Crystal record: Ta12RhAuSb2 (Pmm2)

This crystal was derived from Ta3Rh (Pm-3n; itself a constructed crystal) by making a 2 + 2 superlattice of Rh and Sb (001) planes, then replacing 50% of the Rh by Au in an ordered pattern.

How was it computed?
We optimised the atoms and lattice with plane-wave r2SCAN in our DFT code, keeping the symmetry. We then ran TASK (VASP) on the result. For comparison we relaxed it with the hybrid HSE06 (our DFT code) and the machine-learned potential SevenNet-l3i5.

Computing times, on virtual CPUs of a shared AMD EPYC server
Method | k-points | One run
r2SCAN (our DFT code) | 7×7×3 | 4.3 min on 1 CPU
r2SCAN (VASP) | 7×7×3 | not given
TASK (VASP) | 7×7×3 | not given
LAK (VASP) | 7×7×3 | not given
HSE06 (our DFT code) | 7×7×3 | 4.1 min on 12 CPUs
SevenNet-l3i5 | n/a | under 1 s on 1 CPU
PBEsol+DMFT (w2dynamics) | 8×8×4 | not given
One run is the wall time to compute the 16-atom cell from scratch, at fixed geometry with those k-points, plus any analysis of its bands, orbitals and charges, which differs between methods. DMFT's k-points and times are for primitive cells, which can have fewer atoms, and one run covers its bands and all the iterations of its loop.

HSE06 tends to make a metal's bands too wide and its moments too large, so a GGA is often nearer to measurement. TASK is a meta-GGA for band gaps, whose exchange depends strongly on the kinetic energy density, with LDA correlation. The density of states is a broadened average over interpolated bands, and can be 20% or more from the value at the Fermi level itself.

Where are the atoms?
The crystal is orthorhombic (Pmm2). Its primitive cell in POSCAR format:
Ta12RhAuSb2
1.0
5.2265 0 0
0 5.2276 0
0 0 10.4503
Sb Au Rh Ta
2 1 1 12
Direct
0 0 0.001
0.5 0.5 0.249
0 0 0.5026
0.5 0.5 0.7453
0.7504 0 0.25
0.746 0 0.7497
0.2496 0 0.25
0.254 0 0.7497
0.5 0.2509 0.9962
0.5 0.25 0.5046
0.5 0.7491 0.9962
0.5 0.75 0.5046
0 0.5 0.3827
0 0.5 0.8666
0 0.5 0.1245
0 0.5 0.6274

What does the calculation predict?
Formation energy (eV/atom): r2SCAN gives −0.151, HSE06 gives −0.208, SevenNet-l3i5 gives −0.133
Volume per atom (Å³): r2SCAN gives 17.85, HSE06 gives 17.81, SevenNet-l3i5 gives 18.25
Bulk modulus (GPa): SevenNet-l3i5 gives 196
Density of states within 0.4 eV of E_F (states/eV per atom): r2SCAN gives 0.76, HSE06 gives 0.58, TASK gives 0.69

It has no band gap in r2SCAN, and the states at the Fermi level are mainly Ta d. It has none in HSE06 either. Dynamical mean-field theory (PBEsol+DMFT in w2dynamics; U = 4.5 eV and J = 0.67 eV on Rh d; a static U of 2 eV on Sb p) describes the paramagnet at 600 K. Such results depend on U and J, and some true Mott insulators stay metals. The paramagnet is a Fermi liquid. It has a mass enhancement of 1.0 and no large unscreened d moment.

What is known of its stability?
At 0 K, SevenNet-l3i5 finds no imaginary vibration in a supercell of 64 atoms.